Relaxed structures: I4/mcm Co2B(101) on Fm-3m Co(100)

3 cells of Co2B(101) on 8 of Co(100), with [010] along [011]; the film is strained by +1.7% and +0.8% in the plane and −1.4% along its normal. The learned potential PET-MAD placed the film on the substrate, for up to three pairs of terminations. DFT then relaxed up to 6 Å on each side of the interface, with the rest of the substrate held and the rest of the film rigid, and the same atoms of each slab alone.

The interface (21 B and 98 Co atoms), relaxed in r2SCAN+rVV10:
119
Lattice="-4.953 0 0 -2.4765 -9.9059 0 0 0 35.84" pbc="T T F"
Co -4.953 -7.429 6.809
Co -2.477 -7.429 6.809
Co -4.953 -4.953 6.809
Co -2.477 -4.953 6.809
Co -4.953 -2.477 6.809
Co -2.477 -2.477 6.809
Co -2.477 0 6.809
Co 0 0 6.809
Co -6.191 -8.668 8.56
Co -3.715 -8.668 8.56
Co -6.191 -6.191 8.56
Co -3.715 -6.191 8.56
Co -3.715 -3.715 8.56
Co -1.238 -3.715 8.56
Co -3.715 -1.238 8.56
Co -1.238 -1.238 8.56
Co -4.953 -7.429 10.311
Co -2.477 -7.429 10.311
Co -4.953 -4.953 10.311
Co -2.477 -4.953 10.311
Co -4.953 -2.477 10.311
Co -2.477 -2.477 10.311
Co -2.477 0 10.311
Co 0 0 10.311
Co -6.191 -8.668 12.062
Co -3.715 -8.668 12.062
Co -6.191 -6.191 12.062
Co -3.715 -6.191 12.062
Co -3.715 -3.715 12.062
Co -1.238 -3.715 12.062
Co -3.715 -1.238 12.062
Co -1.238 -1.238 12.062
Co -4.956 -7.415 13.793
Co -2.478 -7.412 13.8
Co -4.972 -4.93 13.835
Co -2.49 -4.937 13.835
Co -4.951 -0.031 13.804
Co -2.485 -0.033 13.801
Co -4.972 -2.494 13.853
Co -2.495 -2.499 13.85
Co -6.172 -8.665 15.481
Co -3.705 -8.694 15.455
Co -6.211 -6.188 15.571
Co -3.753 -6.162 15.551
Co -3.736 -1.256 15.604
Co -1.278 -1.259 15.606
Co -3.775 -3.723 15.689
Co -1.304 -3.729 15.683
Co -7.393 -9.858 17.231
Co -4.863 -7.47 17.193
Co -2.503 -7.495 17.165
Co -4.967 -9.804 17.256
Co -2.552 -5.06 17.364
Co -5.054 -2.486 17.385
Co -2.584 -2.362 17.519
Co -5.124 -5.065 17.56
Co -6.169 -7.156 19.01
Co -3.695 -3.913 19.027
Co -1.219 -0.769 18.998
B -4.511 -8.616 19.097
Co -3.708 -6.598 19.305
B -2.032 -5.305 19.324
B -4.505 -2.033 19.317
Co -1.238 -3.362 19.375
Co -3.71 -0.066 19.371
Co -2.894 -8.647 20.445
Co -5.336 -5.339 20.532
Co -2.87 -2.047 20.532
B -2.063 -0.061 20.748
B -2.095 -6.658 20.786
B -4.55 -3.359 20.808
Co -5.352 -8.042 21.01
Co -2.89 -4.726 21.089
Co -0.408 -1.421 21.1
Co -3.703 -6.767 22.096
Co -1.22 -3.454 22.115
Co -3.691 -0.131 22.099
B -2.054 -8.088 22.344
B -4.539 -4.806 22.393
B -2.062 -1.494 22.393
Co -3.688 -9.428 22.62
Co -6.18 -6.147 22.641
Co -3.7 -2.832 22.657
Co -5.369 -8.162 23.705
Co -2.892 -4.86 23.705
Co -0.416 -1.558 23.705
B -7.011 -9.504 23.963
B -4.535 -6.202 23.963
B -2.058 -2.901 23.963
Co -2.892 -7.545 24.222
Co -5.369 -4.243 24.222
Co -2.892 -0.941 24.222
Co -3.7 -9.572 25.289
Co -6.177 -6.271 25.289
Co -3.7 -2.969 25.289
B -4.535 -7.613 25.547
B -2.058 -4.311 25.547
B -4.535 -1.009 25.547
Co -6.177 -8.956 25.806
Co -3.7 -5.654 25.806
Co -1.224 -2.352 25.806
Co -2.892 -7.681 26.873
Co -5.369 -4.379 26.873
Co -2.892 -1.077 26.873
B -4.535 -9.024 27.131
B -2.058 -5.722 27.131
B -4.535 -2.42 27.131
Co -5.369 -7.064 27.389
Co -2.892 -3.762 27.389
Co -0.416 -0.46 27.389
Co -6.177 -9.092 28.456
Co -3.7 -5.79 28.456
Co -1.224 -2.488 28.456
B -2.058 -7.132 28.715
B -4.535 -3.83 28.715
B -2.058 -0.528 28.715
Co -3.7 -8.475 28.973
Co -6.177 -5.173 28.973
Co -3.7 -1.871 28.973

The strained slab of I4/mcm Co2B(101) alone (21 B and 42 Co atoms), relaxed in r2SCAN+rVV10:
63
Lattice="-4.953 0 0 -2.4765 -9.9059 0 0 0 23.04" pbc="T T F"
Co -6.173 -7.258 6.556
Co -3.696 -3.956 6.556
Co -1.22 -0.654 6.556
B -4.582 -8.677 6.843
B -2.105 -5.375 6.843
B -4.582 -2.073 6.843
Co -3.743 -6.66 6.994
Co -1.267 -3.358 6.994
Co -3.743 -0.056 6.994
Co -2.924 -8.652 8.045
Co -5.4 -5.35 8.045
Co -2.924 -2.048 8.045
B -2.103 -6.686 8.319
B -4.579 -3.384 8.319
B -2.103 -0.082 8.319
Co -5.394 -8.041 8.633
Co -2.917 -4.739 8.633
Co -0.441 -1.437 8.633
Co -3.738 -6.764 9.67
Co -1.262 -3.463 9.67
Co -3.738 -0.161 9.67
B -2.103 -8.115 9.925
B -4.579 -4.813 9.925
B -2.103 -1.511 9.925
Co -3.735 -9.454 10.19
Co -6.211 -6.152 10.19
Co -3.735 -2.85 10.19
Co -5.407 -8.183 11.262
Co -2.93 -4.881 11.262
Co -0.454 -1.579 11.262
B -7.049 -9.526 11.52
B -4.572 -6.224 11.52
B -2.096 -2.922 11.52
Co -2.93 -7.566 11.778
Co -5.407 -4.264 11.778
Co -2.93 -0.962 11.778
Co -3.738 -9.594 12.845
Co -6.214 -6.292 12.845
Co -3.738 -2.99 12.845
B -4.572 -7.634 13.104
B -2.096 -4.332 13.104
B -4.572 -1.03 13.104
Co -6.214 -8.977 13.362
Co -3.738 -5.675 13.362
Co -1.261 -2.373 13.362
Co -2.93 -7.702 14.429
Co -5.407 -4.4 14.429
Co -2.93 -1.098 14.429
B -4.572 -9.045 14.687
B -2.096 -5.743 14.687
B -4.572 -2.441 14.687
Co -5.407 -7.085 14.946
Co -2.93 -3.784 14.946
Co -0.454 -0.482 14.946
Co -6.214 -9.113 16.013
Co -3.738 -5.811 16.013
Co -1.261 -2.509 16.013
B -2.096 -7.154 16.271
B -4.572 -3.852 16.271
B -2.096 -0.55 16.271
Co -3.738 -8.496 16.529
Co -6.214 -5.194 16.529
Co -3.738 -1.892 16.529
